Relaxed structures from a DFT study of these cases:
- bis(ethylcyclopentadienyl)ruthenium adsorbed on a full inhibitor layer of trimethoxy(propyl)silane (bound by Si(nPr)(OMe)3 → SiC5H13O2* + CH3O*; 1.7 per nm²) on bare TiN(100)
- the reaction Ru(EtCp)2 → C14H17Ru* + H* (by C-H scission, on the surface's metal atoms; Ru(EtCp)2 = bis(ethylcyclopentadienyl)ruthenium) at a full inhibitor layer of trimethoxy(propyl)silane (bound by Si(nPr)(OMe)3 → SiC5H13O2* + CH3O*; 1.7 per nm²) on bare TiN(100)
- the reaction [CH3O]* + Ru(EtCp)2 → EtCp* + [CH3O]Ru(EtCp) (Ru(EtCp)2 = bis(ethylcyclopentadienyl)ruthenium) at a full inhibitor layer of trimethoxy(propyl)silane (bound by Si(nPr)(OMe)3 → SiC5H13O2* + CH3O*; 1.7 per nm²) on bare TiN(100)
- bis(ethylcyclopentadienyl)ruthenium adsorbed on a full inhibitor layer of trimethoxy(propyl)silane (bound by Si(nPr)(OMe)3 → SiC5H13O2* + CH3O*; 1.7 per nm²), less one molecule per cell, on bare TiN(100)
- the reaction Ru(EtCp)2 → C14H17Ru* + H* (by C-H scission, on the surface's metal atoms; Ru(EtCp)2 = bis(ethylcyclopentadienyl)ruthenium) at a full inhibitor layer of trimethoxy(propyl)silane (bound by Si(nPr)(OMe)3 → SiC5H13O2* + CH3O*; 1.7 per nm²), less one molecule per cell, on bare TiN(100)
- the reaction [CH3O]* + Ru(EtCp)2 → EtCp* + [CH3O]Ru(EtCp) (Ru(EtCp)2 = bis(ethylcyclopentadienyl)ruthenium) at a full inhibitor layer of trimethoxy(propyl)silane (bound by Si(nPr)(OMe)3 → SiC5H13O2* + CH3O*; 1.7 per nm²), less one molecule per cell, on bare TiN(100)

They can include metastable forms and reference structures, such as a clean host or a free molecule. Learned potentials proposed many of the starting structures, and made any amorphous part.

A slab (C26H50N80O6RuSi2Ti80), relaxed in r2SCAN+rVV10 with the first 80 atoms held:
245
Lattice="13.3585 0 0 0 13.3585 0 0 0 27.5" pbc="T T F"
N 0 0 6
N 6.679 0 6
Ti 4.676 0.668 6
Ti 11.355 0.668 6
N 2.672 1.336 6
N 9.351 1.336 6
Ti 0.668 2.004 6
Ti 7.347 2.004 6
N 5.343 2.672 6
N 12.023 2.672 6
Ti 3.34 3.34 6
Ti 10.019 3.34 6
N 1.336 4.008 6
N 8.015 4.008 6
Ti 6.011 4.676 6
Ti 12.691 4.676 6
N 4.008 5.343 6
N 10.687 5.343 6
Ti 2.004 6.011 6
Ti 8.683 6.011 6
N 0 6.679 6
N 6.679 6.679 6
Ti 4.676 7.347 6
Ti 11.355 7.347 6
N 2.672 8.015 6
N 9.351 8.015 6
Ti 0.668 8.683 6
Ti 7.347 8.683 6
N 5.343 9.351 6
N 12.023 9.351 6
Ti 3.34 10.019 6
Ti 10.019 10.019 6
N 1.336 10.687 6
N 8.015 10.687 6
Ti 6.011 11.355 6
Ti 12.691 11.355 6
N 4.008 12.023 6
N 10.687 12.023 6
Ti 2.004 12.691 6
Ti 8.683 12.691 6
Ti 0 0 8.112
Ti 6.679 0 8.112
N 4.676 0.668 8.112
N 11.355 0.668 8.112
Ti 2.672 1.336 8.112
Ti 9.351 1.336 8.112
N 0.668 2.004 8.112
N 7.347 2.004 8.112
Ti 5.343 2.672 8.112
Ti 12.023 2.672 8.112
N 3.34 3.34 8.112
N 10.019 3.34 8.112
Ti 1.336 4.008 8.112
Ti 8.015 4.008 8.112
N 6.011 4.676 8.112
N 12.691 4.676 8.112
Ti 4.008 5.343 8.112
Ti 10.687 5.343 8.112
N 2.004 6.011 8.112
N 8.683 6.011 8.112
Ti 0 6.679 8.112
Ti 6.679 6.679 8.112
N 4.676 7.347 8.112
N 11.355 7.347 8.112
Ti 2.672 8.015 8.112
Ti 9.351 8.015 8.112
N 0.668 8.683 8.112
N 7.347 8.683 8.112
Ti 5.343 9.351 8.112
Ti 12.023 9.351 8.112
N 3.34 10.019 8.112
N 10.019 10.019 8.112
Ti 1.336 10.687 8.112
Ti 8.015 10.687 8.112
N 6.011 11.355 8.112
N 12.691 11.355 8.112
Ti 4.008 12.023 8.112
Ti 10.687 12.023 8.112
N 2.004 12.691 8.112
N 8.683 12.691 8.112
N 6.686 0.004 10.247
Ti 11.346 0.638 10.207
Ti 4.687 0.681 10.237
N 2.669 1.339 10.238
N 9.346 1.336 10.234
Ti 0.664 2.002 10.204
Ti 7.335 1.997 10.198
N 5.344 2.672 10.238
N 12.028 2.667 10.235
Ti 10.022 3.332 10.228
Ti 3.358 3.359 10.223
N 1.338 4.007 10.235
N 8.005 4 10.238
Ti 5.98 4.669 10.221
Ti 12.695 4.7 10.221
N 10.691 5.349 10.235
Ti 2.016 6.016 10.226
Ti 8.686 6.009 10.228
N 0.006 6.68 10.238
N 6.675 6.678 10.23
Ti 4.665 7.323 10.205
Ti 11.361 7.354 10.193
N 2.671 8.016 10.232
N 9.358 8.022 10.24
Ti 0.649 8.673 10.244
Ti 7.351 8.683 10.214
N 5.346 9.348 10.234
Ti 3.341 10.008 10.2
Ti 10.044 10.039 10.221
N 1.331 10.683 10.235
N 8.018 10.686 10.236
Ti 12.669 11.348 10.232
Ti 6.013 11.378 10.235
N 4.005 12.023 10.231
Ti 2.002 12.683 10.21
Ti 8.695 12.693 10.224
N 0 13.355 10.235
N 4.003 5.345 10.268
N 12.02 9.349 10.256
N 10.685 12.022 10.265
Ti 2.647 1.307 12.218
Ti 9.453 1.321 12.223
Ti 12.049 2.682 12.218
Ti 1.353 3.981 12.222
Ti 8.044 4.098 12.215
Ti 10.663 5.252 12.218
Ti 6.658 6.676 12.216
Ti 2.69 8.043 12.237
Ti 9.25 8.025 12.226
Ti 5.358 9.371 12.224
Ti 1.37 10.68 12.229
Ti 8.035 10.682 12.221
Ti 3.987 12.014 12.215
Ti 13.342 13.345 12.228
Ti 5.21 2.734 12.278
N 6.021 4.683 12.334
Ti 0.122 6.631 12.274
N 4.683 7.371 12.332
N 0.664 8.686 12.348
Ti 12.042 9.479 12.301
N 3.348 10.025 12.325
N 10.007 10.006 12.344
N 8.678 12.698 12.334
Ti 6.636 13.226 12.287
N 4.661 0.662 12.377
N 11.369 0.682 12.36
N 0.668 1.995 12.388
N 3.313 3.33 12.377
N 10.023 3.332 12.402
N 12.694 4.664 12.377
N 2.008 6.016 12.387
N 8.677 6.013 12.398
N 7.341 8.681 12.398
N 6.003 11.337 12.415
N 12.71 11.363 12.385
N 2.003 12.686 12.377
Ti 3.987 5.388 12.508
Ti 10.663 12.027 12.518
N 7.381 2.031 12.67
N 11.311 7.31 12.699
Si 7.041 1.9 14.317
O 4.119 5.465 14.423
Si 11.655 7.38 14.355
O 10.586 11.997 14.419
O 6.832 0.261 14.544
O 5.559 2.636 14.489
O 13.189 6.724 14.532
H 9.706 1.101 14.628
O 11.812 9.01 14.623
H 5.829 6.603 14.728
H 8.614 7.089 14.731
H 2.071 7.695 14.745
H 2.797 12.904 14.836
H 0.761 10.042 14.872
H 8.585 12.041 14.887
H 13.194 4.704 15.021
C 2.504 8.65 15.015
H 9.348 10.434 14.962
H 0.364 12.371 15.024
H 11.035 3.148 15.121
H 8.591 3.556 15.132
C 1.806 9.899 15.099
C 9.512 11.512 15.148
H 5.959 4.9 15.185
C 5.257 5.747 15.152
H 3.967 1.619 15.332
H 1.344 5.605 15.329
H 3.918 3.406 15.406
C 0.253 5.651 15.374
H 4.641 8.144 15.428
C 3.859 8.884 15.393
C 4.555 2.526 15.495
C 8.306 2.561 15.507
H 10.437 5.548 15.453
C 2.719 10.909 15.547
H 5.142 12.938 15.515
C 9.548 1.654 15.568
C 10.521 6.629 15.63
C 9.122 7.255 15.689
C 3.988 10.266 15.721
C 2.426 12.367 15.723
C 6.221 13.002 15.666
H 9.202 8.341 15.809
H 11.989 10.685 15.772
H 6.632 11.997 15.768
H 11.683 1.708 15.926
C 10.834 2.396 15.893
C 11.938 9.607 15.918
C 0.949 12.696 15.891
H 0.804 0.414 16
H 4.897 10.738 16.057
H 5.007 6.024 16.189
H 9.676 11.635 16.231
H 9.374 0.855 16.295
H 13.295 5.83 16.405
H 12.841 9.247 16.419
H 5.013 2.493 16.488
H 7.898 2.734 16.51
H 11.059 9.373 16.524
H 6.43 0.204 16.584
H 11.008 6.722 16.612
H 2.994 12.746 16.58
H 8.124 5.604 16.675
C 8.264 6.68 16.808
H 7.275 7.144 16.831
H 0.534 12.198 16.771
H 10.766 2.914 16.853
Ru 2.553 9.349 17.081
H 8.735 6.836 17.782
H 0.408 7.676 18.172
H 4.503 11.819 18.161
H 2.954 6.855 18.531
C 1.24 8.296 18.47
C 2.585 7.86 18.668
C 1.19 9.697 18.745
H 0.313 10.326 18.687
C 3.359 8.993 19.068
C 2.5 10.139 19.117
H 2.174 12.229 19.055
C 4.303 11.921 19.229
H 4.417 8.985 19.283
C 2.863 11.529 19.539
H 4.498 12.953 19.525
H 5.012 11.285 19.761
H 2.687 11.628 20.618

A slab (C26H50N80O6RuSi2Ti80), relaxed in r2SCAN+rVV10 with the first 80 atoms held:
245
Lattice="13.3585 0 0 0 13.3585 0 0 0 27.5" pbc="T T F"
N 0 0 6
N 6.679 0 6
Ti 4.676 0.668 6
Ti 11.355 0.668 6
N 2.672 1.336 6
N 9.351 1.336 6
Ti 0.668 2.004 6
Ti 7.347 2.004 6
N 5.343 2.672 6
N 12.023 2.672 6
Ti 3.34 3.34 6
Ti 10.019 3.34 6
N 1.336 4.008 6
N 8.015 4.008 6
Ti 6.011 4.676 6
Ti 12.691 4.676 6
N 4.008 5.343 6
N 10.687 5.343 6
Ti 2.004 6.011 6
Ti 8.683 6.011 6
N 0 6.679 6
N 6.679 6.679 6
Ti 4.676 7.347 6
Ti 11.355 7.347 6
N 2.672 8.015 6
N 9.351 8.015 6
Ti 0.668 8.683 6
Ti 7.347 8.683 6
N 5.343 9.351 6
N 12.023 9.351 6
Ti 3.34 10.019 6
Ti 10.019 10.019 6
N 1.336 10.687 6
N 8.015 10.687 6
Ti 6.011 11.355 6
Ti 12.691 11.355 6
N 4.008 12.023 6
N 10.687 12.023 6
Ti 2.004 12.691 6
Ti 8.683 12.691 6
Ti 0 0 8.112
Ti 6.679 0 8.112
N 4.676 0.668 8.112
N 11.355 0.668 8.112
Ti 2.672 1.336 8.112
Ti 9.351 1.336 8.112
N 0.668 2.004 8.112
N 7.347 2.004 8.112
Ti 5.343 2.672 8.112
Ti 12.023 2.672 8.112
N 3.34 3.34 8.112
N 10.019 3.34 8.112
Ti 1.336 4.008 8.112
Ti 8.015 4.008 8.112
N 6.011 4.676 8.112
N 12.691 4.676 8.112
Ti 4.008 5.343 8.112
Ti 10.687 5.343 8.112
N 2.004 6.011 8.112
N 8.683 6.011 8.112
Ti 0 6.679 8.112
Ti 6.679 6.679 8.112
N 4.676 7.347 8.112
N 11.355 7.347 8.112
Ti 2.672 8.015 8.112
Ti 9.351 8.015 8.112
N 0.668 8.683 8.112
N 7.347 8.683 8.112
Ti 5.343 9.351 8.112
Ti 12.023 9.351 8.112
N 3.34 10.019 8.112
N 10.019 10.019 8.112
Ti 1.336 10.687 8.112
Ti 8.015 10.687 8.112
N 6.011 11.355 8.112
N 12.691 11.355 8.112
Ti 4.008 12.023 8.112
Ti 10.687 12.023 8.112
N 2.004 12.691 8.112
N 8.683 12.691 8.112
N 6.686 0.003 10.24
Ti 11.344 0.639 10.207
Ti 4.687 0.68 10.233
N 2.669 1.339 10.237
N 9.345 1.337 10.235
Ti 0.663 2.002 10.203
Ti 7.335 1.997 10.191
N 5.344 2.672 10.238
N 12.028 2.668 10.236
Ti 10.022 3.334 10.23
Ti 3.358 3.357 10.222
N 1.338 4.008 10.235
N 8.005 4 10.24
Ti 5.982 4.668 10.221
Ti 12.695 4.702 10.221
N 10.691 5.35 10.237
Ti 2.016 6.017 10.224
Ti 8.687 6.008 10.229
N 0.006 6.681 10.239
N 6.675 6.677 10.231
Ti 4.666 7.323 10.205
Ti 11.361 7.354 10.186
N 2.671 8.017 10.233
N 9.359 8.021 10.242
Ti 0.648 8.673 10.243
Ti 7.351 8.682 10.215
N 5.346 9.347 10.236
Ti 3.343 10.009 10.202
Ti 10.044 10.037 10.221
N 1.331 10.684 10.236
N 8.018 10.686 10.235
Ti 12.667 11.348 10.229
Ti 6.013 11.377 10.232
N 4.005 12.023 10.232
Ti 2.002 12.685 10.21
Ti 8.695 12.693 10.221
N -0.001 13.355 10.236
N 4.003 5.344 10.264
N 12.021 9.348 10.256
N 10.685 12.022 10.265
Ti 2.646 1.307 12.218
Ti 9.45 1.324 12.226
Ti 12.048 2.684 12.219
Ti 1.351 3.98 12.221
Ti 8.043 4.095 12.22
Ti 10.663 5.254 12.222
Ti 6.657 6.674 12.219
Ti 2.695 8.045 12.238
Ti 9.252 8.023 12.23
Ti 5.358 9.37 12.228
Ti 1.368 10.685 12.223
Ti 8.035 10.681 12.22
Ti 3.986 12.015 12.217
Ti 13.34 13.345 12.227
Ti 5.212 2.732 12.277
N 6.021 4.681 12.337
Ti 0.125 6.632 12.278
N 4.684 7.368 12.331
N 0.668 8.69 12.347
Ti 12.043 9.483 12.303
N 3.347 10.027 12.342
N 10.007 10.006 12.343
N 8.676 12.698 12.329
Ti 6.641 13.228 12.277
N 4.662 0.661 12.37
N 11.367 0.683 12.36
N 0.667 1.996 12.386
N 3.312 3.327 12.373
N 10.024 3.333 12.405
N 12.695 4.666 12.377
N 2.009 6.016 12.381
N 8.677 6.012 12.401
N 7.341 8.681 12.4
N 6.004 11.338 12.409
N 12.708 11.366 12.385
N 2.003 12.688 12.385
Ti 3.986 5.378 12.49
Ti 10.658 12.029 12.52
N 7.379 2.029 12.685
N 11.312 7.312 12.714
Si 7.009 1.864 14.326
O 4.083 5.437 14.412
Si 11.682 7.401 14.364
O 10.553 11.999 14.416
O 6.788 0.218 14.505
O 5.535 2.613 14.494
O 13.22 6.752 14.52
H 9.688 1.078 14.641
O 11.855 9.035 14.603
H 5.759 6.623 14.717
H 8.673 7.207 14.745
H 3 7.377 14.763
H 1.002 9.216 14.783
H 9.31 10.428 14.929
H 8.558 12.045 14.924
H 1.935 12.472 14.99
H 13.199 4.756 15.099
C 3.056 8.407 15.108
C 9.486 11.498 15.148
H 10.989 3.13 15.185
H 8.539 3.505 15.182
H 1.402 5.615 15.231
C 5.191 5.777 15.165
C 2.001 9.378 15.158
H 4.95 12.902 15.168
H 3.896 1.614 15.271
H 5.9 4.941 15.266
H 3.906 3.396 15.423
C 0.322 5.701 15.37
H 6.333 11.825 15.44
C 4.513 2.493 15.482
C 8.263 2.501 15.538
H 10.461 5.579 15.453
C 6.007 12.865 15.451
C 9.516 1.609 15.592
C 10.558 6.657 15.65
C 9.165 7.293 15.723
C 4.222 9.013 15.678
H 11.977 10.761 15.671
H 5.188 8.544 15.795
C 2.503 10.582 15.754
C 10.787 2.365 15.943
H 9.254 8.365 15.928
C 12.01 9.691 15.866
H 0.697 11.685 15.936
C 1.772 11.88 15.903
H 11.646 1.691 15.982
C 3.876 10.337 16.085
H 4.897 6.106 16.175
H 9.671 11.584 16.23
H 9.346 0.794 16.301
H 12.956 9.407 16.335
H 0.11 5.939 16.415
H 4.955 2.397 16.479
H 7.847 2.65 16.541
H 11.181 9.425 16.528
H 6.135 13.279 16.457
H 8.128 5.581 16.552
H 11.049 6.725 16.632
H 4.531 11.028 16.591
C 8.273 6.641 16.773
H 7.288 7.112 16.809
H 10.698 2.869 16.91
C 2.193 12.696 17.119
H 3.25 12.967 17.073
H 1.619 0.264 17.18
Ru 2.654 8.915 17.179
H 8.72 6.717 17.768
H 2.411 6.138 17.999
H 0.157 7.641 18.001
H 2.038 12.127 18.038
H 5.812 9.032 18.238
C 2.313 7.143 18.384
C 1.125 7.939 18.375
H 5.007 6.652 18.495
C 3.371 7.908 18.976
C 1.44 9.205 18.96
H 0.754 10.027 19.103
C 4.764 7.422 19.233
C 5.821 8.519 19.202
C 2.821 9.184 19.33
H 6.816 8.104 19.364
H 3.36 9.998 19.791
H 5.644 9.266 19.979
H 4.787 6.925 20.211

A slab (C12H32N80O6Si2Ti80), relaxed in r2SCAN+rVV10 with the first 80 atoms held:
212
Lattice="13.3585 0 0 0 13.3585 0 0 0 25" pbc="T T F"
N 0 0 6
N 6.679 0 6
Ti 4.676 0.668 6
Ti 11.355 0.668 6
N 2.672 1.336 6
N 9.351 1.336 6
Ti 0.668 2.004 6
Ti 7.347 2.004 6
N 5.343 2.672 6
N 12.023 2.672 6
Ti 3.34 3.34 6
Ti 10.019 3.34 6
N 1.336 4.008 6
N 8.015 4.008 6
Ti 6.011 4.676 6
Ti 12.691 4.676 6
N 4.008 5.343 6
N 10.687 5.343 6
Ti 2.004 6.011 6
Ti 8.683 6.011 6
N 0 6.679 6
N 6.679 6.679 6
Ti 4.676 7.347 6
Ti 11.355 7.347 6
N 2.672 8.015 6
N 9.351 8.015 6
Ti 0.668 8.683 6
Ti 7.347 8.683 6
N 5.343 9.351 6
N 12.023 9.351 6
Ti 3.34 10.019 6
Ti 10.019 10.019 6
N 1.336 10.687 6
N 8.015 10.687 6
Ti 6.011 11.355 6
Ti 12.691 11.355 6
N 4.008 12.023 6
N 10.687 12.023 6
Ti 2.004 12.691 6
Ti 8.683 12.691 6
Ti 0 0 8.112
Ti 6.679 0 8.112
N 4.676 0.668 8.112
N 11.355 0.668 8.112
Ti 2.672 1.336 8.112
Ti 9.351 1.336 8.112
N 0.668 2.004 8.112
N 7.347 2.004 8.112
Ti 5.343 2.672 8.112
Ti 12.023 2.672 8.112
N 3.34 3.34 8.112
N 10.019 3.34 8.112
Ti 1.336 4.008 8.112
Ti 8.015 4.008 8.112
N 6.011 4.676 8.112
N 12.691 4.676 8.112
Ti 4.008 5.343 8.112
Ti 10.687 5.343 8.112
N 2.004 6.011 8.112
N 8.683 6.011 8.112
Ti 0 6.679 8.112
Ti 6.679 6.679 8.112
N 4.676 7.347 8.112
N 11.355 7.347 8.112
Ti 2.672 8.015 8.112
Ti 9.351 8.015 8.112
N 0.668 8.683 8.112
N 7.347 8.683 8.112
Ti 5.343 9.351 8.112
Ti 12.023 9.351 8.112
N 3.34 10.019 8.112
N 10.019 10.019 8.112
Ti 1.336 10.687 8.112
Ti 8.015 10.687 8.112
N 6.011 11.355 8.112
N 12.691 11.355 8.112
Ti 4.008 12.023 8.112
Ti 10.687 12.023 8.112
N 2.004 12.691 8.112
N 8.683 12.691 8.112
N 6.686 0.003 10.245
Ti 11.345 0.637 10.205
Ti 4.689 0.678 10.236
N 2.671 1.34 10.236
N 9.344 1.336 10.239
Ti 0.664 2.002 10.202
Ti 7.333 1.996 10.175
N 5.346 2.67 10.244
N 12.027 2.668 10.233
Ti 10.02 3.334 10.225
Ti 3.361 3.357 10.22
N 1.339 4.005 10.232
N 8.003 3.998 10.243
Ti 5.98 4.667 10.219
Ti 12.694 4.703 10.219
N 10.689 5.349 10.235
Ti 2.016 6.01 10.213
Ti 8.683 6.009 10.231
N 0.006 6.68 10.234
N 6.675 6.677 10.234
Ti 4.669 7.317 10.204
Ti 11.358 7.356 10.204
N 2.672 8.017 10.236
N 9.355 8.023 10.239
Ti 0.643 8.673 10.24
Ti 7.35 8.684 10.214
N 5.344 9.346 10.237
Ti 3.345 10.013 10.207
Ti 10.046 10.038 10.226
N 1.333 10.683 10.237
N 8.018 10.686 10.239
Ti 12.668 11.35 10.229
Ti 6.012 11.377 10.23
N 4.004 12.023 10.234
Ti 2.002 12.687 10.208
Ti 8.691 12.693 10.227
N 0.001 13.356 10.23
N 4.004 5.343 10.264
N 12.02 9.351 10.25
N 10.683 12.024 10.272
Ti 2.648 1.305 12.217
Ti 9.444 1.327 12.223
Ti 12.049 2.686 12.212
Ti 1.353 3.979 12.217
Ti 8.041 4.089 12.223
Ti 10.659 5.253 12.217
Ti 6.654 6.669 12.22
Ti 2.691 8.031 12.221
Ti 9.245 8.026 12.23
Ti 5.357 9.368 12.225
Ti 1.37 10.684 12.219
Ti 8.037 10.684 12.224
Ti 3.984 12.017 12.222
Ti 13.346 13.349 12.222
N 11.364 0.689 12.337
Ti 5.216 2.731 12.289
N 6.018 4.681 12.338
Ti 0.126 6.63 12.267
N 4.678 7.365 12.344
Ti 12.047 9.486 12.298
Ti 6.632 13.225 12.29
N 4.662 0.662 12.362
N 0.666 1.997 12.383
N 3.316 3.325 12.371
N 10.027 3.335 12.396
N 12.696 4.666 12.372
N 2.008 6.014 12.367
N 8.675 6.012 12.403
N 0.677 8.693 12.364
N 7.336 8.681 12.397
N 3.34 10.015 12.389
N 10.007 10.014 12.363
N 6.002 11.336 12.405
N 12.71 11.366 12.371
N 2.002 12.687 12.387
N 8.674 12.698 12.357
Ti 3.985 5.377 12.52
Ti 10.655 12.038 12.536
N 7.401 2.041 12.724
N 11.312 7.314 12.671
Si 11.685 7.414 14.319
Si 7.02 1.83 14.36
O 4.056 5.405 14.414
O 10.802 12.184 14.433
O 6.723 0.195 14.543
O 5.538 2.586 14.489
O 13.204 6.74 14.509
O 11.916 9.046 14.538
H 10.04 2.269 14.747
H 8.675 7.46 14.681
H 11.84 0.558 14.884
H 6.069 5.589 14.86
H 12.807 12.427 14.895
H 13.118 4.754 15.123
H 8.38 12.4 15.06
C 11.807 12.841 15.126
H 4.036 1.366 15.224
H 1.354 5.557 15.204
C 5.069 5.91 15.211
H 5.063 7.013 15.227
H 0.268 9.934 15.279
C 4.51 2.328 15.442
H 3.79 3.141 15.36
C 0.282 5.685 15.366
H 10.3 5.696 15.391
H 6.77 11.706 15.408
C 7.369 12.618 15.414
H 8.107 3.58 15.616
C 10.505 6.757 15.596
C 12.65 9.59 15.63
H 9.602 0.894 15.74
C 9.572 1.987 15.7
C 8.125 2.484 15.705
C 9.187 7.539 15.651
H 9.395 8.602 15.804
H 12.088 10.429 16.035
H 11.664 12.753 16.214
H 4.967 5.561 16.25
H 0.1 5.948 16.411
H 12.808 8.837 16.408
H 7.407 13.016 16.431
H 4.929 2.304 16.452
H 8.003 5.971 16.564
H 10.991 6.779 16.581
H 7.653 2.268 16.674
C 8.239 7.026 16.727
H 7.298 7.58 16.727
H 11.435 2.224 16.796
C 10.398 2.565 16.842
H 10.399 3.658 16.806
H 8.689 7.118 17.719
H 9.989 2.269 17.811

A slab (C26H50N80O6RuSi2Ti80), relaxed in r2SCAN+rVV10 with the first 80 atoms held:
245
Lattice="13.3585 0 0 0 13.3585 0 0 0 27.5" pbc="T T F"
N 0 0 6
N 6.679 0 6
Ti 4.676 0.668 6
Ti 11.355 0.668 6
N 2.672 1.336 6
N 9.351 1.336 6
Ti 0.668 2.004 6
Ti 7.347 2.004 6
N 5.343 2.672 6
N 12.023 2.672 6
Ti 3.34 3.34 6
Ti 10.019 3.34 6
N 1.336 4.008 6
N 8.015 4.008 6
Ti 6.011 4.676 6
Ti 12.691 4.676 6
N 4.008 5.343 6
N 10.687 5.343 6
Ti 2.004 6.011 6
Ti 8.683 6.011 6
N 0 6.679 6
N 6.679 6.679 6
Ti 4.676 7.347 6
Ti 11.355 7.347 6
N 2.672 8.015 6
N 9.351 8.015 6
Ti 0.668 8.683 6
Ti 7.347 8.683 6
N 5.343 9.351 6
N 12.023 9.351 6
Ti 3.34 10.019 6
Ti 10.019 10.019 6
N 1.336 10.687 6
N 8.015 10.687 6
Ti 6.011 11.355 6
Ti 12.691 11.355 6
N 4.008 12.023 6
N 10.687 12.023 6
Ti 2.004 12.691 6
Ti 8.683 12.691 6
Ti 0 0 8.112
Ti 6.679 0 8.112
N 4.676 0.668 8.112
N 11.355 0.668 8.112
Ti 2.672 1.336 8.112
Ti 9.351 1.336 8.112
N 0.668 2.004 8.112
N 7.347 2.004 8.112
Ti 5.343 2.672 8.112
Ti 12.023 2.672 8.112
N 3.34 3.34 8.112
N 10.019 3.34 8.112
Ti 1.336 4.008 8.112
Ti 8.015 4.008 8.112
N 6.011 4.676 8.112
N 12.691 4.676 8.112
Ti 4.008 5.343 8.112
Ti 10.687 5.343 8.112
N 2.004 6.011 8.112
N 8.683 6.011 8.112
Ti 0 6.679 8.112
Ti 6.679 6.679 8.112
N 4.676 7.347 8.112
N 11.355 7.347 8.112
Ti 2.672 8.015 8.112
Ti 9.351 8.015 8.112
N 0.668 8.683 8.112
N 7.347 8.683 8.112
Ti 5.343 9.351 8.112
Ti 12.023 9.351 8.112
N 3.34 10.019 8.112
N 10.019 10.019 8.112
Ti 1.336 10.687 8.112
Ti 8.015 10.687 8.112
N 6.011 11.355 8.112
N 12.691 11.355 8.112
Ti 4.008 12.023 8.112
Ti 10.687 12.023 8.112
N 2.004 12.691 8.112
N 8.683 12.691 8.112
N 6.687 0.003 10.244
Ti 11.345 0.638 10.208
Ti 4.687 0.677 10.238
N 2.669 1.34 10.238
N 9.346 1.337 10.235
Ti 0.664 2.003 10.204
Ti 7.335 1.998 10.192
N 5.344 2.671 10.239
N 12.028 2.668 10.235
Ti 10.023 3.334 10.228
Ti 3.358 3.357 10.223
N 1.338 4.006 10.234
N 8.005 4 10.238
Ti 5.98 4.67 10.216
Ti 12.694 4.704 10.224
N 10.691 5.351 10.239
Ti 2.017 6.01 10.22
Ti 8.686 6.01 10.23
N 0.006 6.68 10.239
N 6.676 6.678 10.23
Ti 4.669 7.322 10.206
Ti 11.361 7.354 10.177
N 2.671 8.017 10.237
N 9.358 8.021 10.243
Ti 0.644 8.671 10.241
Ti 7.348 8.684 10.215
N 5.345 9.347 10.232
N 12.02 9.349 10.246
Ti 3.347 10.013 10.207
Ti 10.046 10.036 10.221
N 1.331 10.683 10.237
N 8.018 10.686 10.236
Ti 12.665 11.35 10.223
Ti 6.011 11.377 10.232
N 4.004 12.024 10.233
Ti 2.003 12.687 10.208
Ti 8.696 12.693 10.223
N 0 13.356 10.235
N 4.003 5.344 10.269
N 10.684 12.022 10.265
Ti 2.645 1.305 12.22
Ti 9.451 1.323 12.225
Ti 12.048 2.686 12.219
Ti 1.353 3.982 12.221
Ti 8.046 4.093 12.216
Ti 10.661 5.259 12.223
Ti 6.659 6.673 12.216
Ti 2.686 8.032 12.224
Ti 9.251 8.022 12.231
Ti 5.36 9.376 12.228
Ti 1.362 10.685 12.215
Ti 8.036 10.681 12.221
Ti 3.984 12.016 12.222
Ti 13.34 13.346 12.227
Ti 5.213 2.734 12.278
N 6.02 4.679 12.319
Ti 0.125 6.633 12.277
N 4.681 7.372 12.343
Ti 12.046 9.479 12.293
N 10.008 10.007 12.34
N 8.679 12.696 12.333
Ti 6.642 13.227 12.285
N 4.662 0.662 12.372
N 11.367 0.682 12.361
N 0.667 1.997 12.385
N 3.314 3.328 12.375
N 10.025 3.335 12.401
N 12.695 4.668 12.374
N 2.012 6.016 12.385
N 8.674 6.013 12.402
N 0.675 8.692 12.368
N 7.341 8.682 12.398
N 3.337 10.017 12.37
N 6.004 11.339 12.405
N 12.708 11.364 12.373
N 2.001 12.686 12.392
Ti 3.99 5.384 12.516
Ti 10.659 12.026 12.528
N 7.383 2.034 12.678
N 11.3 7.311 12.726
Si 7.023 1.873 14.323
O 4.159 5.407 14.425
Si 11.709 7.451 14.364
O 10.595 11.978 14.417
O 6.807 0.23 14.504
O 5.554 2.634 14.495
O 13.226 6.753 14.545
O 11.924 9.095 14.519
H 9.709 1.098 14.629
H 6.216 5.674 14.587
H 4.73 8.793 14.686
H 8.703 7.254 14.786
H 9.305 10.422 14.846
H 12.96 4.729 14.967
H 2.787 10.629 15.034
H 10.973 3.192 15.113
H 8.541 3.528 15.169
H 1.251 5.382 15.154
C 5.275 5.75 15.168
C 9.601 11.423 15.209
H 8.701 12.056 15.225
H 4.983 12.948 15.243
H 3.924 1.61 15.259
C 0.189 5.584 15.31
H 0.385 9.683 15.318
H 3.91 3.391 15.419
H 12.395 10.865 15.396
C 4.529 2.495 15.478
C 8.281 2.52 15.526
H 10.549 5.669 15.534
C 4.655 9.494 15.51
C 12.673 9.816 15.497
H 6.35 11.848 15.473
C 6.045 12.892 15.485
C 9.547 1.646 15.572
H 5.201 6.772 15.569
C 10.606 6.757 15.691
C 3.605 10.441 15.714
C 9.19 7.333 15.768
H 11.686 1.775 15.903
C 10.812 2.43 15.884
H 5.408 5.072 16.029
H 9.238 8.401 16.004
H 9.946 11.302 16.248
H 9.405 0.842 16.3
H 0.01 5.764 16.372
H 3.084 6.239 16.429
H 4.968 2.399 16.475
H 7.868 2.665 16.531
H 0.987 7.902 16.522
H 12.427 9.458 16.501
H 6.22 13.313 16.481
H 8.26 5.542 16.554
C 5.537 9.568 16.632
H 11.11 6.877 16.661
H 10.738 2.94 16.848
C 8.329 6.607 16.794
H 7.312 7.003 16.819
H 6.44 8.991 16.772
C 3.841 11.096 16.963
C 2.85 6.91 17.245
C 1.732 7.797 17.293
Ru 3.564 8.967 17.316
H 3.219 11.866 17.395
C 5.04 10.56 17.539
H 8.752 6.695 17.798
H 5.516 6.225 18.002
C 3.624 7.095 18.437
H 3.948 4.351 18.527
C 1.802 8.535 18.515
H 6.516 11.713 18.538
C 4.827 6.307 18.845
H 1.102 9.288 18.846
C 5.72 11.002 18.798
C 2.965 8.096 19.221
H 6.224 10.137 19.241
C 4.451 4.903 19.325
H 4.352 12.567 19.431
H 5.337 4.339 19.624
H 5.359 6.845 19.635
C 4.785 11.641 19.816
H 3.964 10.965 20.058
H 3.77 4.949 20.176
H 3.297 8.449 20.187
H 5.318 11.885 20.736
